Relaxed structures from a DFT study of interstitial H in amorphous In-Ga oxide (In:Ga = 1:2)

They can include metastable forms and reference structures, such as a clean host or a free molecule. Learned potentials proposed many of the starting structures, and made any amorphous part.

A periodic cell (Ga48HIn24O108, charge +1), relaxed in r2SCAN:
181
Lattice="12.9683 0 0 0 12.9683 0 0 0 12.9683" pbc="T T T"
In 8.742 5.892 0.114
O 10.991 10.165 0.145
O 6.536 12.539 0.05
O 6.894 4.873 0.243
In 10.379 3.001 0.504
O 10.282 7.194 0.545
O 3.486 11.25 0.575
Ga 4.458 2.5 0.715
In 3.663 5.83 0.714
Ga 4.798 12.521 0.655
O 12.174 4.965 0.8
Ga 1.336 11.693 0.791
Ga 8.013 0.394 0.962
O 5.26 8.974 0.975
O 9.237 11.965 0.954
Ga 0.863 4.194 1.147
H 6.621 6.8 1.15
O 1.083 9.883 1.095
O 12.472 12.25 1.134
Ga 12.654 1.14 1.203
Ga 7.173 9.224 1.288
O 7.421 7.271 1.429
O 1.7 0.381 1.459
O 6.097 2.228 1.612
Ga 7.139 3.758 1.629
Ga 11.724 6.611 1.558
O 9.022 4.173 1.685
Ga 11.098 11.16 1.733
O 10.904 1.56 1.849
O 2.997 7.529 1.872
O 0.489 2.668 2.102
O 3.333 2.548 2.168
O 2.047 5.112 2.202
O 4.877 5.302 2.34
O 4.579 0.01 2.464
Ga 4.31 8.597 2.537
O 8.686 9.278 2.478
O 6.566 10.779 2.451
O 0.048 7.307 2.635
O 7.966 0.521 2.839
Ga 2.858 0.869 2.755
Ga 0.463 9.305 2.823
O 11.638 9.694 2.916
O 10.447 6.335 3.041
Ga 1.783 6.799 3.179
In 8.415 11.342 3.239
Ga 9.089 7.756 3.339
O 7.022 4.251 3.413
O 10.459 11.882 3.388
Ga 5.178 11.454 3.451
In 3.533 4.141 3.587
Ga 6.12 5.952 3.647
O 1.139 10.989 3.634
In 10.258 1.03 3.722
In 6.128 1.383 3.67
O 5.492 7.783 3.722
O 3.995 10.092 3.675
In 9.08 4.615 3.779
Ga 0.257 2.669 3.95
O 1.707 8.506 4.011
O 12.442 1.045 4.212
O 7.98 6.531 4.247
O 2.489 0.485 4.509
O 9.925 2.932 4.508
O 12.389 4.163 4.584
O 4.424 2.463 4.679
O 2.457 5.718 4.66
Ga 11.302 6.571 4.706
Ga 2.311 10.073 4.819
O 5.802 12.519 4.781
In 10.985 10.134 4.899
O 1.825 3.119 4.987
O 5.062 5.27 5.037
O 10.088 8.043 4.988
In 0.619 12.506 4.996
O 8.903 10.559 5.132
O 7.101 2.24 5.289
O 12.95 6.548 5.354
Ga 0.891 4.858 5.602
In 5.288 8.639 5.594
O 9.553 0.441 5.653
Ga 2.995 1.737 5.845
O 10.14 5.506 5.761
In 5.668 3.54 6.029
O 3.336 9.185 6.098
O 12.532 9.216 6.084
Ga 3.615 5.97 6.247
Ga 8.796 6.866 6.177
In 10.941 3.531 6.27
O 1.567 11.165 6.32
O 11.869 11.738 6.291
O 7.45 8.214 6.412
Ga 8.268 1.499 6.454
Ga 7.887 10.006 6.496
O 6.079 10.353 6.527
Ga 0.515 7.713 6.696
Ga 10.883 0.22 6.888
In 5.44 12.289 6.877
O 11.877 1.766 6.996
O 1.913 6.393 7.047
O 4.818 7.168 6.993
O 4.356 1.096 7.137
O 3.796 4.279 7.084
O 1.69 1.124 7.224
O 0.119 4.098 7.216
O 7.682 5.728 7.181
O 9.155 2.843 7.333
Ga 0.042 10.541 7.413
O 7.323 0.275 7.519
Ga 2.967 9.706 7.803
Ga 0.418 2.305 8.04
O 6.139 3.224 8.013
O 9.636 7.687 8.004
O 8.765 10.505 8.039
O 3.674 11.415 7.99
O 1.253 8.998 8.109
O 12.511 6.88 8.166
In 6.556 7.222 8.164
Ga 2.345 12.687 8.351
In 8.004 4.15 8.473
O 10.003 12.921 8.495
Ga 4.601 4.499 8.727
In 1.155 5.315 8.711
Ga 10.794 6.522 8.819
Ga 9.989 9.353 8.798
O 11.782 9.704 8.757
Ga 8.222 12.167 8.763
O 0.777 11.717 8.895
O 10.05 4.873 8.954
In 5.112 1.545 9.095
O 3.991 8.944 9.186
O 6.227 11.674 9.187
O 1.402 3.295 9.411
O 5.841 5.718 9.355
Ga 0.02 8.329 9.533
O 12.534 1.437 9.618
O 3.125 5.418 9.613
O 6.744 8.76 9.612
Ga 5.396 10.076 9.601
O 3.267 0.485 9.818
Ga 10.89 0.646 9.958
O 4.559 3.246 10.091
O 1.174 6.994 10.307
O 9.804 2.096 10.447
In 3.331 7.335 10.442
O 7.632 3.796 10.512
Ga 10.405 3.896 10.46
O 11.467 7.151 10.473
O 6.538 1.075 10.57
O 12.252 4.176 10.602
O 9.548 9.261 10.626
Ga 0.072 11.446 10.624
O 8.354 12.136 10.663
O 11.327 12.11 10.932
Ga 0.145 2.522 11.011
Ga 7.984 2.116 11.14
In 2.846 3.778 11.084
Ga 7.821 8.52 11.119
O 0.142 9.588 11.056
Ga 6.513 12.222 11.119
In 6.148 5.219 11.346
O 7.842 6.734 11.357
O 5.231 10.713 11.359
Ga 2.606 0.537 11.54
In 12.84 5.827 11.731
O 1.762 2.132 11.833
O 1.387 12.105 11.843
O 4.575 6.569 11.935
O 2.858 8.8 11.947
In 9.546 11.133 12.011
O 9.954 4.486 12.095
In 11.044 8.456 12.059
O 1.637 4.879 12.498
Ga 1.127 8.885 12.529
O 12.153 2.087 12.58
O 7.79 9.669 12.555
O 4.088 0.955 12.653
O 4.266 3.987 12.696
Ga 4.215 9.817 12.654
O 8.475 1.855 12.906
O 12.873 7.559 12.898

A periodic cell (Ga48HIn24O108, charge +1), relaxed in HSE06:
181
Lattice="12.9683 0 0 0 12.9683 0 0 0 12.9683" pbc="T T T"
O 6.517 12.543 0.031
In 8.758 5.884 0.139
O 10.988 10.166 0.134
O 6.881 4.909 0.258
In 10.318 2.952 0.491
O 10.298 7.187 0.535
O 3.495 11.251 0.55
Ga 4.785 12.529 0.64
Ga 4.436 2.501 0.735
In 3.691 5.817 0.734
O 12.191 5 0.789
Ga 1.317 11.703 0.781
O 9.241 11.969 0.922
Ga 7.996 0.368 0.952
O 5.281 8.977 0.987
Ga 0.857 4.213 1.149
O 1.085 9.894 1.078
O 12.462 12.264 1.132
Ga 12.635 1.153 1.188
H 6.671 6.791 1.198
Ga 7.199 9.227 1.288
O 1.693 0.374 1.468
O 7.464 7.281 1.45
O 6.076 2.251 1.636
Ga 7.099 3.789 1.644
Ga 11.732 6.619 1.56
O 8.998 4.164 1.683
Ga 11.093 11.164 1.722
O 10.894 1.566 1.853
O 3.035 7.508 1.895
O 0.473 2.676 2.086
O 3.323 2.533 2.192
O 2.051 5.11 2.206
O 4.877 5.276 2.369
Ga 4.342 8.583 2.547
O 8.696 9.278 2.497
O 6.584 10.771 2.466
O 4.575 12.965 2.452
O 0.069 7.323 2.611
O 7.937 0.494 2.825
Ga 2.857 0.85 2.759
Ga 0.48 9.306 2.809
O 11.664 9.729 2.929
O 10.45 6.338 3.045
Ga 1.793 6.797 3.18
Ga 9.074 7.745 3.349
In 8.419 11.334 3.252
O 7.03 4.263 3.426
Ga 5.184 11.45 3.442
O 10.439 11.888 3.366
In 3.518 4.126 3.599
O 1.176 10.979 3.606
In 10.262 1.024 3.716
In 6.122 1.374 3.673
Ga 6.106 5.928 3.694
O 4.015 10.079 3.668
In 9.079 4.617 3.763
O 5.496 7.76 3.751
Ga 0.254 2.65 3.933
O 1.707 8.5 4.015
O 12.438 1.03 4.207
O 7.985 6.52 4.269
O 2.466 0.475 4.508
O 9.903 2.928 4.482
O 12.373 4.128 4.584
O 4.401 2.448 4.689
O 2.442 5.697 4.672
Ga 11.288 6.562 4.719
Ga 2.326 10.063 4.811
O 5.763 12.527 4.776
In 10.987 10.116 4.897
In 0.606 12.47 4.946
O 1.813 3.102 4.965
O 10.086 8.032 4.99
O 5.047 5.229 5.063
O 8.925 10.557 5.136
O 7.067 2.224 5.302
O 12.94 6.529 5.355
O 9.567 0.462 5.647
Ga 0.874 4.832 5.575
In 5.301 8.649 5.601
Ga 2.974 1.715 5.842
O 10.135 5.489 5.758
In 5.617 3.49 6.06
O 3.364 9.213 6.099
O 12.52 9.206 6.083
In 10.919 3.507 6.233
Ga 8.802 6.861 6.191
Ga 3.613 5.967 6.258
O 1.546 11.155 6.281
O 11.868 11.739 6.273
Ga 8.259 1.49 6.446
O 7.462 8.215 6.429
Ga 7.905 10.001 6.497
O 6.106 10.367 6.484
Ga 0.511 7.708 6.69
Ga 10.898 0.228 6.878
In 5.441 12.284 6.874
O 11.876 1.787 6.996
O 4.838 7.167 6.971
O 4.377 1.101 7.14
O 3.786 4.295 7.118
O 1.939 6.453 7.058
O 0.164 4.113 7.204
O 7.708 5.743 7.226
O 1.71 1.157 7.255
O 9.141 2.846 7.313
Ga 0.048 10.54 7.397
O 7.335 0.244 7.5
Ga 2.973 9.712 7.803
Ga 0.421 2.336 8.043
O 6.131 3.239 8.03
O 9.673 7.685 7.999
O 8.779 10.495 8.041
O 3.655 11.433 7.956
O 1.255 9.021 8.098
O 12.528 6.877 8.172
In 6.55 7.212 8.159
Ga 2.341 12.698 8.36
In 8.012 4.139 8.47
O 10.009 12.931 8.481
In 1.193 5.341 8.686
O 11.792 9.707 8.748
Ga 4.6 4.504 8.755
Ga 10.813 6.517 8.829
Ga 10.006 9.345 8.797
Ga 8.232 12.157 8.752
O 0.773 11.734 8.882
O 10.043 4.882 8.983
In 5.086 1.55 9.103
O 3.996 8.947 9.189
O 6.228 11.644 9.178
O 1.367 3.344 9.43
O 5.823 5.74 9.373
Ga 0.033 8.342 9.525
O 12.518 1.473 9.613
O 3.127 5.43 9.634
O 6.754 8.729 9.62
Ga 5.418 10.048 9.616
O 3.265 0.473 9.828
Ga 10.886 0.663 9.944
O 4.513 3.229 10.084
O 1.189 7.013 10.3
O 9.787 2.102 10.44
O 6.539 1.06 10.537
O 7.604 3.798 10.501
Ga 10.395 3.902 10.48
O 11.485 7.169 10.471
In 3.337 7.338 10.457
O 9.563 9.258 10.626
Ga 0.073 11.458 10.608
O 8.352 12.114 10.648
O 12.226 4.194 10.652
O 11.329 12.124 10.911
Ga 0.123 2.545 11.017
O 0.165 9.608 11.037
Ga 7.965 2.121 11.126
In 2.834 3.792 11.096
Ga 7.844 8.523 11.121
Ga 6.517 12.212 11.1
In 6.193 5.287 11.351
O 7.868 6.745 11.39
O 5.257 10.689 11.363
Ga 2.592 0.552 11.541
In 12.87 5.85 11.725
O 1.743 2.141 11.814
O 1.374 12.122 11.84
O 4.572 6.561 11.948
O 2.874 8.797 11.957
In 9.563 11.141 11.995
O 9.9 4.445 12.114
In 11.052 8.454 12.062
O 1.632 4.883 12.5
Ga 1.135 8.905 12.508
O 12.119 2.082 12.573
O 7.81 9.663 12.557
O 4.067 0.968 12.662
O 4.233 3.98 12.72
Ga 4.233 9.812 12.663
O 8.447 1.828 12.889
O 12.882 7.583 12.873

A periodic cell (Ga48HIn24O108, charge -1), relaxed in r2SCAN:
181
Lattice="12.9683 0 0 0 12.9683 0 0 0 12.9683" pbc="T T T"
O 8.454 1.927 0.006
O 6.579 12.573 0.045
O 11.02 10.169 0.15
O 6.887 4.782 0.205
In 8.639 5.982 0.258
In 10.399 3.097 0.531
O 10.337 7.177 0.499
O 3.588 11.208 0.486
In 3.67 5.784 0.687
Ga 4.879 12.456 0.749
Ga 4.439 2.459 0.751
O 12.15 4.916 0.803
Ga 1.264 11.661 0.829
O 5.337 8.883 0.91
O 9.333 12.043 0.897
Ga 8.051 0.396 0.973
Ga 0.847 4.156 1.124
O 1.086 9.85 1.079
Ga 12.584 1.129 1.203
O 12.431 12.25 1.206
Ga 7.245 9.159 1.321
O 1.735 0.314 1.467
O 6.077 2.182 1.644
Ga 7.148 3.697 1.605
Ga 11.69 6.554 1.569
O 9.012 4.187 1.725
O 7.68 7.268 1.719
O 2.947 7.489 1.802
Ga 11.004 11.158 1.754
O 10.864 1.601 1.855
O 0.48 2.619 2.074
O 3.311 2.465 2.204
O 1.997 5.067 2.206
O 4.807 5.176 2.306
O 6.551 10.885 2.267
Ga 4.304 8.545 2.426
O 0.019 7.289 2.611
O 8.705 9.417 2.588
O 4.607 12.897 2.555
Ga 2.887 0.764 2.781
Ga 0.422 9.277 2.808
O 7.971 0.508 2.862
O 11.619 9.714 2.933
O 10.412 6.31 3.029
Ga 1.765 6.776 3.141
Ga 8.899 7.673 3.16
O 6.991 4.236 3.377
O 3.847 10.092 3.406
In 8.297 11.343 3.384
O 10.371 11.864 3.424
Ga 6.065 5.912 3.549
Ga 5.255 11.253 3.536
In 3.491 4.078 3.586
O 1.131 10.967 3.554
In 10.213 1.021 3.71
In 6.083 1.304 3.68
O 5.349 7.66 3.661
In 9.026 4.623 3.809
Ga 0.264 2.605 3.925
O 1.641 8.462 4.042
O 12.411 1.002 4.186
O 7.927 6.493 4.334
O 2.449 0.431 4.538
O 9.879 2.928 4.505
O 12.377 4.093 4.549
O 2.41 5.686 4.644
H 6.248 10.019 4.587
O 4.394 2.391 4.7
Ga 11.242 6.64 4.683
Ga 2.345 10.058 4.711
O 5.827 12.432 4.839
O 10.004 8.052 4.932
In 10.873 10.098 4.898
In 0.566 12.429 4.934
O 1.816 3.073 4.961
O 5.016 5.2 4.979
O 7.074 2.218 5.269
O 12.895 6.516 5.341
O 8.834 10.663 5.298
Ga 0.86 4.831 5.526
In 5.418 8.702 5.513
O 9.583 0.479 5.669
O 10.144 5.518 5.757
Ga 2.975 1.685 5.86
In 5.625 3.503 6.019
O 3.478 9.347 5.997
Ga 8.767 6.898 6.116
O 12.447 9.199 6.084
In 10.938 3.546 6.225
Ga 3.635 5.994 6.184
O 1.531 11.106 6.243
O 11.856 11.749 6.302
Ga 8.278 1.53 6.43
O 7.479 8.268 6.447
Ga 0.511 7.726 6.63
Ga 7.83 10.058 6.662
Ga 10.912 0.254 6.901
O 4.866 7.2 6.859
In 5.445 12.286 6.922
O 11.902 1.813 6.989
O 1.976 6.523 7.018
O 3.783 4.322 7.082
O 4.39 1.118 7.161
O 0.19 4.135 7.185
O 7.707 5.785 7.204
O 6.048 10.293 7.172
O 1.719 1.163 7.289
O 9.162 2.879 7.307
Ga 0.046 10.539 7.38
O 7.359 0.31 7.504
Ga 3.006 9.729 7.72
O 6.149 3.261 8.002
O 9.686 7.74 8.006
O 3.628 11.465 7.981
Ga 0.428 2.352 8.052
O 12.55 6.898 8.141
In 6.531 7.268 8.132
O 1.28 9.037 8.052
O 8.812 10.573 8.139
In 8.025 4.186 8.445
Ga 2.341 12.726 8.435
O 10.025 0.042 8.512
In 1.232 5.376 8.639
Ga 4.624 4.506 8.714
Ga 10.825 6.551 8.794
Ga 10.029 9.38 8.826
O 11.824 9.738 8.772
Ga 8.253 12.259 8.793
O 0.775 11.746 8.895
O 10.066 4.909 8.97
In 5.153 1.52 9.13
O 4.06 8.963 9.094
O 6.2 11.89 9.243
O 5.822 5.774 9.343
O 1.364 3.364 9.436
Ga 5.514 10.146 9.373
Ga 0.067 8.351 9.502
O 12.541 1.469 9.623
O 3.148 5.429 9.595
O 6.821 8.789 9.581
O 3.276 0.487 9.896
Ga 10.898 0.697 9.998
O 4.551 3.239 10.056
O 1.228 7.026 10.265
O 11.518 7.177 10.447
In 3.397 7.37 10.376
O 9.806 2.141 10.499
O 7.655 3.848 10.477
Ga 10.351 3.971 10.519
O 6.564 1.15 10.64
O 9.591 9.267 10.65
Ga 0.081 11.447 10.619
O 12.203 4.175 10.676
O 8.375 12.169 10.68
O 11.342 12.13 10.928
Ga 0.139 2.542 11.032
O 0.19 9.592 11.047
In 2.852 3.767 11.066
Ga 7.833 8.564 11.124
Ga 6.524 12.256 11.137
Ga 7.988 2.197 11.202
In 6.204 5.291 11.332
O 5.37 10.636 11.255
O 7.814 6.789 11.434
Ga 2.622 0.506 11.637
In 12.882 5.852 11.687
O 1.761 2.118 11.832
O 4.549 6.516 11.896
O 2.933 8.814 11.896
O 1.356 12.098 11.884
In 9.575 11.133 12.001
O 9.856 4.557 12.139
In 11.11 8.462 12.062
O 1.619 4.855 12.482
Ga 1.212 8.872 12.501
O 12.125 2.074 12.58
O 7.868 9.653 12.598
Ga 4.352 9.803 12.57
O 4.108 0.893 12.73
O 4.206 3.92 12.71
O 12.95 7.55 12.866

A periodic cell (Ga48HIn24O108, charge -1), relaxed in HSE06:
181
Lattice="12.9683 0 0 0 12.9683 0 0 0 12.9683" pbc="T T T"
O 6.567 12.577 0.033
O 11.023 10.172 0.141
O 6.87 4.809 0.206
In 8.646 5.982 0.271
In 10.336 3.069 0.519
O 10.354 7.165 0.488
O 3.614 11.204 0.469
In 3.703 5.774 0.705
Ga 4.867 12.472 0.73
Ga 4.417 2.46 0.773
O 12.157 4.936 0.803
Ga 1.228 11.678 0.82
O 5.36 8.885 0.923
O 9.345 12.053 0.863
Ga 8.043 0.376 0.966
Ga 0.839 4.171 1.126
O 1.081 9.867 1.061
Ga 12.548 1.153 1.188
O 12.414 12.276 1.208
Ga 7.274 9.161 1.319
O 1.744 0.301 1.473
Ga 7.096 3.74 1.622
Ga 11.693 6.552 1.575
O 6.059 2.206 1.666
O 8.979 4.189 1.718
O 7.714 7.281 1.715
Ga 10.992 11.166 1.746
O 2.988 7.464 1.822
O 10.845 1.621 1.862
O 0.466 2.62 2.061
O 3.304 2.45 2.232
O 1.998 5.064 2.212
O 4.809 5.146 2.331
O 6.574 10.872 2.288
Ga 4.336 8.53 2.436
O 4.611 12.894 2.544
O 0.039 7.304 2.581
O 8.721 9.415 2.601
Ga 2.885 0.746 2.786
Ga 0.435 9.28 2.792
O 7.95 0.485 2.852
O 11.641 9.749 2.944
O 10.422 6.311 3.035
Ga 1.773 6.773 3.139
Ga 8.9 7.671 3.172
O 6.996 4.251 3.396
O 3.878 10.07 3.422
In 8.297 11.328 3.405
O 10.349 11.87 3.406
O 1.159 10.957 3.537
Ga 5.253 11.262 3.515
In 3.475 4.064 3.599
Ga 6.046 5.89 3.599
In 10.206 1.014 3.703
In 6.081 1.292 3.684
O 5.358 7.638 3.682
In 9.024 4.629 3.789
Ga 0.257 2.589 3.912
O 1.646 8.46 4.029
O 12.404 0.99 4.186
O 7.941 6.487 4.342
O 2.43 0.422 4.537
O 9.854 2.925 4.474
O 12.363 4.062 4.561
H 6.296 10.001 4.601
O 4.375 2.373 4.716
O 2.399 5.672 4.655
Ga 11.234 6.621 4.7
Ga 2.351 10.046 4.711
O 5.8 12.423 4.838
O 1.806 3.058 4.937
O 10.011 8.04 4.937
In 10.877 10.078 4.897
In 0.555 12.402 4.895
O 4.999 5.161 5.003
O 7.043 2.199 5.281
O 12.894 6.505 5.337
O 8.857 10.656 5.306
Ga 0.85 4.81 5.511
In 5.42 8.718 5.512
O 9.596 0.503 5.666
O 10.139 5.498 5.756
Ga 2.956 1.666 5.858
In 5.584 3.461 6.049
O 3.485 9.354 6.003
Ga 8.767 6.888 6.121
O 12.446 9.194 6.081
In 10.904 3.515 6.189
Ga 3.633 5.994 6.195
O 1.518 11.102 6.213
O 11.861 11.754 6.288
Ga 8.265 1.518 6.428
O 7.49 8.261 6.457
Ga 0.506 7.72 6.631
Ga 7.84 10.047 6.662
O 4.884 7.201 6.835
Ga 10.926 0.262 6.892
In 5.447 12.276 6.926
O 11.899 1.836 6.992
O 1.996 6.569 7.026
O 3.777 4.339 7.113
O 4.4 1.107 7.176
O 0.251 4.145 7.181
O 7.726 5.794 7.237
O 6.061 10.294 7.165
O 1.735 1.192 7.312
O 9.14 2.882 7.289
Ga 0.054 10.54 7.367
O 7.369 0.277 7.488
Ga 3.015 9.725 7.726
O 6.139 3.271 8.015
O 9.717 7.738 8.006
O 1.282 9.056 8.047
O 3.614 11.469 7.963
Ga 0.433 2.381 8.056
O 12.562 6.893 8.144
In 6.525 7.263 8.121
O 8.825 10.562 8.136
In 8.026 4.179 8.443
Ga 2.343 12.731 8.436
O 10.031 0.049 8.499
In 1.268 5.395 8.623
Ga 4.625 4.511 8.739
Ga 10.84 6.549 8.804
Ga 10.045 9.374 8.824
O 11.834 9.74 8.761
Ga 8.263 12.244 8.783
O 0.773 11.764 8.883
O 10.058 4.919 8.992
In 5.124 1.523 9.144
O 4.065 8.96 9.102
O 6.208 11.862 9.242
O 5.813 5.791 9.35
Ga 5.532 10.124 9.385
O 1.337 3.405 9.458
Ga 0.078 8.363 9.495
O 12.526 1.506 9.619
O 3.152 5.44 9.617
O 6.831 8.766 9.581
O 3.271 0.475 9.905
Ga 10.894 0.714 9.983
O 4.511 3.228 10.055
O 1.24 7.04 10.256
O 11.534 7.197 10.444
In 3.401 7.371 10.396
O 9.791 2.15 10.487
O 7.631 3.849 10.467
Ga 10.344 3.978 10.532
O 6.566 1.135 10.61
O 9.608 9.268 10.649
Ga 0.084 11.46 10.602
O 12.182 4.199 10.715
O 8.381 12.155 10.669
O 11.348 12.146 10.908
Ga 0.119 2.567 11.035
O 0.215 9.614 11.026
In 2.837 3.778 11.079
Ga 7.854 8.573 11.12
Ga 6.535 12.243 11.124
Ga 7.973 2.198 11.187
In 6.24 5.345 11.328
O 5.397 10.613 11.259
O 7.837 6.805 11.454
Ga 2.606 0.52 11.638
In 12.905 5.874 11.68
O 1.74 2.124 11.817
O 4.551 6.505 11.907
O 2.95 8.809 11.909
O 1.344 12.113 11.882
In 9.597 11.142 11.983
O 9.813 4.532 12.149
In 11.114 8.46 12.069
O 1.605 4.854 12.482
Ga 1.219 8.897 12.48
O 12.087 2.08 12.572
O 7.888 9.652 12.596
Ga 4.376 9.796 12.577
O 4.089 0.909 12.735
O 4.164 3.913 12.736
O 12.961 7.574 12.837
O 8.439 1.9 12.953

A periodic cell (Ga48HIn24O108, charge -1), relaxed in r2SCAN:
181
Lattice="12.9683 0 0 0 12.9683 0 0 0 12.9683" pbc="T T T"
O 6.651 12.61 0.027
O 6.935 4.826 0.2
In 8.726 5.944 0.184
O 10.974 10.142 0.159
In 10.486 3.104 0.503
O 10.392 7.159 0.462
Ga 4.472 2.418 0.668
In 3.7 5.793 0.702
O 3.615 11.185 0.724
O 12.189 4.923 0.823
O 9.401 12.112 0.773
Ga 8.13 0.449 0.897
O 5.415 8.88 0.937
Ga 1.294 11.682 0.853
Ga 5.066 12.323 0.998
O 1.077 9.87 1.061
Ga 12.666 1.141 1.228
Ga 0.89 4.148 1.154
Ga 7.297 8.999 1.201
O 12.44 12.248 1.211
O 1.658 0.413 1.399
Ga 7.229 3.672 1.531
O 6.096 2.207 1.577
Ga 11.713 6.564 1.587
O 9.081 4.187 1.674
O 7.818 7.223 1.67
Ga 10.955 11.232 1.72
O 10.921 1.609 1.829
O 3.06 7.551 1.851
O 3.276 2.636 2.069
O 0.509 2.66 2.177
O 2.037 5.16 2.156
O 4.852 5.266 2.33
O 6.183 11.242 2.314
Ga 4.446 8.549 2.491
O 0.057 7.351 2.56
O 4.468 0.159 2.665
Ga 2.776 0.987 2.706
O 8.336 9.485 2.687
O 8.063 0.673 2.755
Ga 0.43 9.335 2.793
O 11.633 9.805 2.927
O 10.434 6.322 3.028
Ga 1.799 6.855 3.128
Ga 8.85 7.726 3.205
O 7.037 4.181 3.317
O 10.215 11.873 3.363
O 1.26 11.027 3.501
In 8.048 11.505 3.455
In 6.18 1.44 3.609
In 3.509 4.153 3.561
Ga 6.135 5.871 3.589
In 10.184 1.041 3.672
O 5.572 7.708 3.706
O 4.089 9.928 3.705
Ga 4.955 11.601 3.738
In 9.076 4.613 3.756
Ga 0.26 2.626 4.029
O 1.623 8.529 4.025
O 12.347 1.028 4.219
O 7.948 6.433 4.32
O 2.215 0.712 4.437
O 9.906 2.943 4.511
O 4.379 2.426 4.63
O 12.379 4.128 4.63
O 2.466 5.773 4.601
Ga 11.213 6.665 4.693
O 6.369 12.476 4.692
Ga 2.371 10.074 4.757
O 9.948 8.082 4.873
In 10.828 10.152 4.852
In 0.545 12.439 4.879
O 5.057 5.21 5.001
O 1.815 3.215 5.054
H 3.991 11.89 5.128
O 8.814 10.637 5.24
O 7.084 2.276 5.28
O 12.888 6.573 5.291
In 5.245 8.641 5.536
O 9.513 0.468 5.643
Ga 0.864 4.912 5.62
Ga 2.931 1.769 5.84
O 10.143 5.556 5.794
In 5.589 3.478 6.028
Ga 8.73 6.864 6.124
O 3.292 9.142 6.094
O 12.398 9.201 6.065
Ga 3.605 5.948 6.192
O 1.493 11.126 6.219
O 11.819 11.744 6.25
In 10.935 3.554 6.261
Ga 8.228 1.507 6.45
O 7.396 8.218 6.405
Ga 0.472 7.731 6.63
Ga 7.817 10.002 6.567
O 6.006 10.334 6.594
In 5.367 12.302 6.669
Ga 10.861 0.241 6.852
O 4.788 7.149 6.943
O 11.87 1.773 6.993
O 1.85 6.318 6.965
O 4.39 1.146 7.059
O 3.781 4.277 7.076
O 7.678 5.764 7.222
O 1.724 1.162 7.289
O 9.154 2.839 7.322
O 0.08 4.11 7.256
Ga 0.005 10.538 7.343
O 7.246 0.323 7.539
Ga 2.956 9.731 7.775
O 3.636 11.442 7.948
Ga 0.4 2.318 8.047
O 6.153 3.245 7.998
O 9.642 7.729 7.976
O 1.239 8.992 8.043
O 12.51 6.899 8.126
In 6.499 7.234 8.144
O 8.715 10.518 8.09
In 8.024 4.16 8.444
Ga 2.36 12.717 8.417
O 9.982 12.943 8.471
Ga 4.607 4.474 8.718
In 1.157 5.317 8.711
O 11.795 9.743 8.739
Ga 10.793 6.548 8.775
Ga 10.005 9.385 8.764
Ga 8.172 12.204 8.761
O 10.074 4.888 8.936
O 0.801 11.718 8.879
In 5.193 1.477 9.042
O 3.995 8.969 9.163
O 6.201 11.73 9.236
O 1.399 3.292 9.432
O 5.79 5.749 9.364
Ga 0.03 8.331 9.491
O 12.54 1.442 9.619
O 3.127 5.4 9.6
O 6.739 8.774 9.589
Ga 5.397 10.112 9.605
O 3.349 0.421 9.874
Ga 10.891 0.657 9.927
O 4.537 3.166 10.009
O 1.203 7.002 10.256
O 11.501 7.165 10.429
In 3.358 7.333 10.415
O 9.828 2.118 10.45
O 7.654 3.843 10.473
Ga 10.418 3.929 10.46
O 6.592 1.118 10.569
O 12.267 4.163 10.613
O 9.595 9.262 10.592
Ga 0.128 11.454 10.615
O 8.371 12.149 10.641
O 11.375 12.121 10.896
Ga 0.216 2.506 11.01
O 0.179 9.588 11.024
Ga 8.007 2.183 11.146
In 2.883 3.729 11.067
Ga 7.865 8.534 11.059
Ga 6.528 12.264 11.15
In 6.189 5.267 11.345
O 7.84 6.767 11.386
O 5.295 10.69 11.386
Ga 2.739 0.444 11.645
In 12.861 5.813 11.725
O 1.847 2.044 11.798
O 4.559 6.542 11.918
O 2.936 8.824 11.931
In 9.612 11.133 11.93
O 1.439 12.042 11.881
In 11.135 8.467 12.037
O 9.96 4.549 12.08
O 1.626 4.795 12.471
Ga 1.201 8.892 12.491
O 7.879 9.623 12.539
O 12.248 2.132 12.607
O 4.303 3.932 12.655
Ga 4.296 9.818 12.698
O 4.175 0.765 12.812
O 0.006 7.547 12.832
O 8.478 2.003 12.923
